Relaxed crystal structures

W2RuSi3 (R-3m), relaxed in r2SCAN:
{"group": "R-3m", "cell": {"a": 4.938, "c": 11.235}, "sites": [["W", "6c", 0, 0, 0.375], ["Ru", "3a", 0, 0, 0], ["Si", "9d", 0.5, 0, 0.5]]}

W2RuSi3 (P212121), relaxed in r2SCAN:
{"group": "P2_12_12_1", "cell": {"a": 4.809, "b": 4.869, "c": 14.294}, "sites": [["W", "4a", 0.1519, 0.1425, 0.0494], ["Ru", "4a", 0.1298, 0.1382, 0.3787], ["W", "4a", 0.1335, 0.1113, 0.7069], ["Si", "4a", 0.8501, 0.8685, 0.2771], ["Si", "4a", 0.826, 0.824, 0.6169], ["Si", "4a", 0.8464, 0.8503, 0.9516]]}

W2RuSi3 (P4mm), relaxed in r2SCAN:
{"group": "P4mm", "cell": {"a": 3.104, "c": 8.491}, "sites": [["Ru", "1a", 0, 0, 0], ["Si", "1b", 0.5, 0.5, 0.1989], ["W", "1a", 0, 0, 0.3501], ["W", "1b", 0.5, 0.5, 0.5545], ["Si", "1a", 0, 0, 0.6985], ["Si", "1b", 0.5, 0.5, 0.8648]]}

W2RuSi3 (Pnma), relaxed in r2SCAN:
{"group": "Pnma", "cell": {"a": 5.783, "b": 9.25, "c": 6.489}, "sites": [["Ru", "4c", 0.0123, 0.25, 0.1841], ["W", "8d", 0.0072, 0.5823, 0.1827], ["Si", "4c", 0.1716, 0.25, 0.5451], ["Si", "8d", 0.1675, 0.5877, 0.559]]}

W2RuSi3 (Pma2), relaxed in r2SCAN:
{"group": "Pma2", "cell": {"a": 4.397, "b": 39.17, "c": 5.651}, "sites": [["Ru", "2c", 0.25, 0.0255, -0.0039], ["Ru", "2c", 0.25, 0.0254, 0.4971], ["Si", "2c", 0.75, 0.0257, 0.2499], ["Si", "2c", 0.75, 0.0262, 0.7457], ["Ru", "2c", 0.75, 0.0774, 0], ["Ru", "2c", 0.75, 0.0763, 0.4987], ["Si", "2c", 0.25, 0.0766, 0.2375], ["Si", "2c", 0.25, 0.0773, 0.7467], ["Ru", "2c", 0.25, 0.1307, 0.9798], ["Ru", "2c", 0.25, 0.1246, 0.4775], ["Si", "2c", 0.75, 0.1319, 0.2494], ["Si", "2c", 0.75, 0.1282, 0.7467], ["W", "2c", 0.75, 0.1852, 0.9776], ["Si", "2c", 0.75, 0.1877, 0.5154], ["W", "2c", 0.25, 0.1874, 0.2868], ["Si", "2c", 0.25, 0.184, 0.7518], ["W", "2c", 0.25, 0.243, 0.9859], ["Si", "2c", 0.25, 0.2436, 0.5169], ["W", "2c", 0.75, 0.2435, 0.2858], ["Si", "2c", 0.75, 0.2433, 0.7618], ["W", "2c", 0.75, 0.3003, 0.9853], ["Si", "2c", 0.75, 0.3004, 0.5139], ["W", "2c", 0.25, 0.3003, 0.2879], ["Si", "2c", 0.25, 0.3003, 0.761], ["W", "2c", 0.25, 0.3573, 0.9858], ["Si", "2c", 0.25, 0.3574, 0.5136], ["W", "2c", 0.75, 0.3574, 0.2885], ["Si", "2c", 0.75, 0.3574, 0.7607], ["W", "2c", 0.75, 0.4144, 0.9863], ["Si", "2c", 0.75, 0.4144, 0.5137], ["W", "2c", 0.25, 0.4144, 0.2883], ["Si", "2c", 0.25, 0.4144, 0.7611], ["W", "2c", 0.25, 0.4715, 0.9864], ["Si", "2c", 0.25, 0.4715, 0.5136], ["W", "2c", 0.75, 0.4715, 0.2883], ["Si", "2c", 0.75, 0.4715, 0.7612]]}

W2RuSi3 (P1), relaxed in r2SCAN:
{"group": "P1", "cell": {"a": 4.523, "b": 4.538, "c": 48.774, "alpha": 91.52, "beta": 89.23, "gamma": 90.18}, "sites": [["Ru", "1a", 0.65, 0.37, 0.022], ["Ru", "1a", 0.1104, 0.0862, 0.0469], ["Ru", "1a", 0.8282, 0.6049, 0.0734], ["Ru", "1a", 0.3276, 0.8632, 0.0987], ["Ru", "1a", 0.6016, 0.3693, 0.1233], ["Ru", "1a", 0.0976, 0.127, 0.1495], ["Ru", "1a", 0.8158, 0.6342, 0.1737], ["Ru", "1a", 0.3112, 0.8909, 0.1999], ["Ru", "1a", 0.5868, 0.3978, 0.224], ["Ru", "1a", 0.0862, 0.1557, 0.2504], ["Ru", "1a", 0.8019, 0.6584, 0.2738], ["Ru", "1a", 0.2772, 0.903, 0.3022], ["Si", "1a", 0.3111, 0.6142, 0.0523], ["Si", "1a", 0.6253, 0.1241, 0.0669], ["Si", "1a", 0.1243, 0.3373, 0.1027], ["Si", "1a", 0.8061, 0.8426, 0.1188], ["Si", "1a", 0.2999, 0.6542, 0.1536], ["Si", "1a", 0.613, 0.1589, 0.1695], ["Si", "1a", 0.1072, 0.3665, 0.2044], ["Si", "1a", 0.7895, 0.8728, 0.22], ["Si", "1a", 0.2927, 0.6833, 0.2553], ["Si", "1a", 0.5981, 0.1778, 0.2714], ["Si", "1a", 0.0901, 0.3729, 0.3049], ["Si", "1a", 0.7264, 0.6976, 0.323], ["W", "1a", 0.2544, 0.6676, 0.3505], ["W", "1a", 0.7724, 0.1976, 0.348], ["W", "1a", 0.255, 0.1828, 0.3814], ["W", "1a", 0.7545, 0.6846, 0.3815], ["Si", "1a", 0.2519, 0.6931, 0.4075], ["Si", "1a", 0.7504, 0.1903, 0.4072], ["Si", "1a", 0.2467, 0.1999, 0.4359], ["Si", "1a", 0.7473, 0.6995, 0.4359], ["W", "1a", 0.2436, 0.7065, 0.4612], ["W", "1a", 0.7435, 0.2068, 0.4613], ["W", "1a", 0.2384, 0.2165, 0.4955], ["W", "1a", 0.7385, 0.7165, 0.4955], ["Si", "1a", 0.2348, 0.7237, 0.5208], ["Si", "1a", 0.7348, 0.2237, 0.5208], ["Si", "1a", 0.2307, 0.2318, 0.5493], ["Si", "1a", 0.7306, 0.7319, 0.5493], ["W", "1a", 0.2269, 0.7392, 0.575], ["W", "1a", 0.727, 0.2392, 0.575], ["W", "1a", 0.2221, 0.2488, 0.6086], ["W", "1a", 0.7221, 0.7488, 0.6086], ["Si", "1a", 0.2184, 0.7561, 0.6342], ["Si", "1a", 0.7184, 0.256, 0.6342], ["Si", "1a", 0.2142, 0.2642, 0.6627], ["Si", "1a", 0.7143, 0.7642, 0.6627], ["W", "1a", 0.2106, 0.7715, 0.6882], ["W", "1a", 0.7106, 0.2715, 0.6882], ["W", "1a", 0.2056, 0.2811, 0.7221], ["W", "1a", 0.7057, 0.7811, 0.7221], ["Si", "1a", 0.202, 0.7884, 0.7475], ["Si", "1a", 0.7019, 0.2884, 0.7476], ["Si", "1a", 0.1978, 0.2967, 0.7762], ["Si", "1a", 0.698, 0.7965, 0.7762], ["W", "1a", 0.1942, 0.8039, 0.8017], ["W", "1a", 0.6942, 0.3038, 0.8017], ["W", "1a", 0.1894, 0.3135, 0.8354], ["W", "1a", 0.6893, 0.8134, 0.8354], ["Si", "1a", 0.1856, 0.8209, 0.8609], ["Si", "1a", 0.6856, 0.3206, 0.861], ["Si", "1a", 0.1811, 0.3293, 0.8894], ["Si", "1a", 0.6812, 0.828, 0.8894], ["W", "1a", 0.1777, 0.8363, 0.915], ["W", "1a", 0.6781, 0.3358, 0.9147], ["W", "1a", 0.1709, 0.3446, 0.9492], ["W", "1a", 0.674, 0.8452, 0.9493], ["Si", "1a", 0.173, 0.8516, 0.9718], ["Si", "1a", 0.6655, 0.3565, 0.9735], ["Si", "1a", 0.1652, 0.335, 0.0029], ["Si", "1a", 0.7605, 0.857, 0.0062]]}

W2RuSi3 (P21), relaxed in r2SCAN:
{"group": "P2_1", "cell": {"a": 4.53, "b": 4.543, "c": 48.75, "beta": 90.7}, "sites": [["Ru", "2a", 0.6906, 0.364, 0.1393], ["Ru", "2a", 0.1523, 0.0725, 0.1146], ["Ru", "2a", 0.8708, 0.5835, 0.0881], ["Ru", "2a", 0.3705, 0.8346, 0.0628], ["Ru", "2a", 0.6445, 0.3334, 0.0382], ["Ru", "2a", 0.1408, 0.0842, 0.0121], ["Si", "2a", 0.3527, 0.5991, 0.1091], ["Si", "2a", 0.6682, 0.1048, 0.0945], ["Si", "2a", 0.1673, 0.3076, 0.0588], ["Si", "2a", 0.8486, 0.8077, 0.0426], ["Si", "2a", 0.3429, 0.6101, 0.008], ["Si", "2a", 0.2055, 0.3346, 0.1584], ["Si", "2a", 0.7998, 0.8557, 0.1551], ["Si", "2a", 0.2128, 0.8611, 0.1895], ["Si", "2a", 0.7055, 0.3657, 0.1879], ["W", "2a", 0.2106, 0.3607, 0.212], ["W", "2a", 0.7136, 0.8611, 0.2119], ["W", "2a", 0.2169, 0.8622, 0.2462], ["W", "2a", 0.7173, 0.3617, 0.2465], ["Si", "2a", 0.2199, 0.3625, 0.2719], ["Si", "2a", 0.72, 0.8612, 0.2718], ["Si", "2a", 0.224, 0.8622, 0.3003], ["Si", "2a", 0.7241, 0.3619, 0.3003], ["W", "2a", 0.2275, 0.3621, 0.3257], ["W", "2a", 0.7274, 0.862, 0.3257], ["W", "2a", 0.2318, 0.8622, 0.3595], ["W", "2a", 0.7318, 0.3621, 0.3596], ["Si", "2a", 0.2351, 0.3623, 0.385], ["Si", "2a", 0.7352, 0.8621, 0.385], ["Si", "2a", 0.2389, 0.8622, 0.4136], ["Si", "2a", 0.7388, 0.3621, 0.4136], ["W", "2a", 0.2422, 0.3622, 0.439], ["W", "2a", 0.7422, 0.8621, 0.439], ["W", "2a", 0.2465, 0.8621, 0.4719], ["W", "2a", 0.7464, 0.3622, 0.472], ["Si", "2a", 0.2498, 0.3622, 0.5]]}

W4Si3 (I4/mmm), relaxed in r2SCAN:
{"group": "I4/mmm", "cell": {"a": 3.168, "c": 19.869}, "sites": [["Si", "2a", 0, 0, 0], ["W", "4e", 0, 0, 0.4303], ["W", "4e", 0, 0, 0.152], ["Si", "4e", 0, 0, 0.2851]]}

W2RuSi3 (P21), relaxed in r2SCAN:
{"group": "P2_1", "cell": {"a": 4.815, "b": 4.831, "c": 14.361, "beta": 89.86}, "sites": [["Ru", "2a", 0.8671, 0.63, 0.0384], ["Ru", "2a", 0.3762, 0.8753, 0.1242], ["W", "2a", 0.6357, 0.3735, 0.2029], ["W", "2a", 0.1353, 0.1519, 0.2937], ["W", "2a", 0.8619, 0.6489, 0.367], ["W", "2a", 0.3659, 0.8704, 0.4609], ["Si", "2a", 0.6662, 0.1592, 0.0269], ["Si", "2a", 0.1552, 0.3383, 0.1278], ["Si", "2a", 0.8474, 0.8562, 0.1897], ["Si", "2a", 0.3481, 0.6715, 0.2953], ["Si", "2a", 0.6501, 0.1634, 0.3635], ["Si", "2a", 0.1496, 0.3564, 0.4665]]}

W2RuSi3 (P21), relaxed in r2SCAN:
{"group": "P2_1", "cell": {"a": 4.824, "b": 4.828, "c": 43.059, "beta": 89.96}, "sites": [["Ru", "2a", 0.8776, 0.6328, 0.0129], ["Ru", "2a", 0.3772, 0.873, 0.0403], ["Ru", "2a", 0.6216, 0.3738, 0.0661], ["Ru", "2a", 0.1241, 0.1318, 0.0936], ["Ru", "2a", 0.8692, 0.63, 0.1194], ["Ru", "2a", 0.3751, 0.875, 0.1478], ["W", "2a", 0.6369, 0.3752, 0.1744], ["W", "2a", 0.1353, 0.151, 0.2046], ["W", "2a", 0.8623, 0.65, 0.2281], ["W", "2a", 0.3669, 0.8675, 0.2604], ["W", "2a", 0.6345, 0.3718, 0.2863], ["W", "2a", 0.139, 0.1452, 0.3166], ["W", "2a", 0.8639, 0.6443, 0.3428], ["W", "2a", 0.3652, 0.8701, 0.3741], ["W", "2a", 0.6372, 0.3693, 0.3993], ["W", "2a", 0.1371, 0.1467, 0.4305], ["W", "2a", 0.8644, 0.6454, 0.4561], ["W", "2a", 0.3634, 0.8712, 0.487], ["Si", "2a", 0.6652, 0.171, 0.01], ["Si", "2a", 0.1653, 0.3348, 0.0433], ["Si", "2a", 0.8341, 0.8358, 0.0632], ["Si", "2a", 0.3322, 0.6688, 0.097], ["Si", "2a", 0.6645, 0.1608, 0.1159], ["Si", "2a", 0.1565, 0.3381, 0.1493], ["Si", "2a", 0.8468, 0.8596, 0.1695], ["Si", "2a", 0.3488, 0.6727, 0.205], ["Si", "2a", 0.6499, 0.163, 0.2279], ["Si", "2a", 0.1501, 0.358, 0.2618], ["Si", "2a", 0.852, 0.8519, 0.2841], ["Si", "2a", 0.3496, 0.662, 0.3192], ["Si", "2a", 0.6532, 0.1585, 0.3409], ["Si", "2a", 0.1517, 0.3532, 0.3754], ["Si", "2a", 0.851, 0.8543, 0.3977], ["Si", "2a", 0.3498, 0.6606, 0.4322], ["Si", "2a", 0.6516, 0.162, 0.4544], ["Si", "2a", 0.1513, 0.3557, 0.4891]]}

W2RuSi3 (P3), relaxed in r2SCAN:
{"group": "P3", "cell": {"a": 6.806, "c": 24.985}, "sites": [["Si", "3d", 0.2872, 0.8969, 0.0174], ["Ru", "1a", 0, 0, 0.0391], ["Si", "1c", "2/3", "1/3", 0.058], ["Ru", "3d", 0.3416, 0.418, 0.092], ["Si", "3d", 0.952, 0.2248, 0.124], ["Ru", "1c", "2/3", "1/3", 0.1503], ["Si", "1b", "1/3", "2/3", 0.1607], ["Ru", "3d", 0.0022, 0.7528, 0.2], ["Si", "3d", 0.6148, 0.5578, 0.2309], ["Ru", "1b", "1/3", "2/3", 0.2556], ["Si", "1a", 0, 0, 0.2698], ["Ru", "3d", 0.6774, 0.0858, 0.308], ["Si", "3d", 0.293, 0.9021, 0.3358], ["W", "1a", 0, 0, 0.3699], ["Si", "1c", "2/3", "1/3", 0.377], ["W", "3d", 0.3429, 0.4261, 0.4169], ["Si", "3d", 0.9609, 0.2313, 0.4504], ["W", "1c", "2/3", "1/3", 0.4761], ["Si", "1b", "1/3", "2/3", 0.4949], ["W", "3d", 0.0178, 0.7587, 0.5298], ["Si", "3d", 0.6305, 0.5629, 0.5618], ["W", "1b", "1/3", "2/3", 0.5927], ["Si", "1a", 0, 0, 0.6066], ["W", "3d", 0.6815, 0.0896, 0.6423], ["Si", "3d", 0.2967, 0.8984, 0.676], ["W", "1a", 0, 0, 0.7041], ["Si", "1c", "2/3", "1/3", 0.7187], ["W", "3d", 0.3525, 0.4292, 0.7563], ["Si", "3d", 0.9638, 0.2279, 0.7882], ["W", "1c", "2/3", "1/3", 0.816], ["Si", "1b", "1/3", "2/3", 0.8354], ["W", "3d", 0.0161, 0.7584, 0.8687], ["Si", "3d", 0.6289, 0.5672, 0.8998], ["W", "1b", "1/3", "2/3", 0.9361], ["Si", "1a", 0, 0, 0.9457], ["W", "3d", 0.6719, 0.089, 0.9792]]}

W2RuSi3 (P21), relaxed in r2SCAN:
{"group": "P2_1", "cell": {"a": 4.535, "b": 4.575, "c": 40.381, "beta": 88.83}, "sites": [["Ru", "2a", 0.8594, 0.586, 0.0144], ["Ru", "2a", 0.3524, 0.8333, 0.046], ["Ru", "2a", 0.6271, 0.3314, 0.0745], ["Ru", "2a", 0.1216, 0.0865, 0.1067], ["Ru", "2a", 0.8431, 0.585, 0.1359], ["W", "2a", 0.3067, 0.8047, 0.1696], ["Si", "2a", 0.6564, 0.1132, 0.0097], ["Si", "2a", 0.1482, 0.3061, 0.0509], ["Si", "2a", 0.8284, 0.8089, 0.0705], ["Si", "2a", 0.3337, 0.614, 0.1101], ["Si", "2a", 0.6342, 0.1092, 0.1327], ["Si", "2a", 0.1169, 0.2846, 0.1743], ["Si", "2a", 0.7737, 0.6052, 0.1971], ["W", "2a", 0.2937, 0.5611, 0.229], ["W", "2a", 0.8141, 0.0947, 0.2271], ["W", "2a", 0.2921, 0.0688, 0.2663], ["W", "2a", 0.7916, 0.5719, 0.267], ["Si", "2a", 0.287, 0.5723, 0.298], ["Si", "2a", 0.7869, 0.0699, 0.2976], ["Si", "2a", 0.2802, 0.0709, 0.3322], ["Si", "2a", 0.7805, 0.5707, 0.3323], ["W", "2a", 0.275, 0.5707, 0.3626], ["W", "2a", 0.7749, 0.0711, 0.3628], ["W", "2a", 0.2673, 0.0708, 0.404], ["W", "2a", 0.7674, 0.5708, 0.4041], ["Si", "2a", 0.2619, 0.5709, 0.4341], ["Si", "2a", 0.7619, 0.0709, 0.4341], ["Si", "2a", 0.2558, 0.0708, 0.4679], ["Si", "2a", 0.7558, 0.5709, 0.4679], ["W", "2a", 0.25, 0.5708, 0.5]]}

W2RuSi3 (P3), relaxed in r2SCAN:
{"group": "P3", "cell": {"a": 6.804, "c": 16.668}, "sites": [["W", "1a", 0, 0, 0], ["W", "1a", 0, 0, 0.5021], ["W", "1b", "1/3", "2/3", 0.1556], ["W", "1c", "2/3", "1/3", 0.322], ["W", "3d", 0.0116, 0.2604, 0.2528], ["W", "3d", 0.0771, 0.4251, 0.4216], ["W", "3d", 0.4042, 0.0957, 0.0815], ["W", "3d", 0.4162, 0.106, 0.587], ["Ru", "1b", "1/3", "2/3", 0.6619], ["Ru", "1c", "2/3", "1/3", 0.8281], ["Ru", "3d", 0.0072, 0.2577, 0.7494], ["Ru", "3d", 0.0805, 0.414, 0.9132], ["Si", "1a", 0, 0, 0.142], ["Si", "1a", 0, 0, 0.6486], ["Si", "1b", "1/3", "2/3", 0.3037], ["Si", "1b", "1/3", "2/3", 0.8084], ["Si", "1c", "2/3", "1/3", 0.4687], ["Si", "1c", "2/3", "1/3", 0.9666], ["Si", "3d", 0.1104, 0.6991, 0.028], ["Si", "3d", 0.1089, 0.7044, 0.5428], ["Si", "3d", 0.2685, 0.2311, 0.3727], ["Si", "3d", 0.2737, 0.2234, 0.865], ["Si", "3d", 0.4286, 0.3818, 0.7079], ["Si", "3d", 0.4302, 0.37, 0.1991]]}
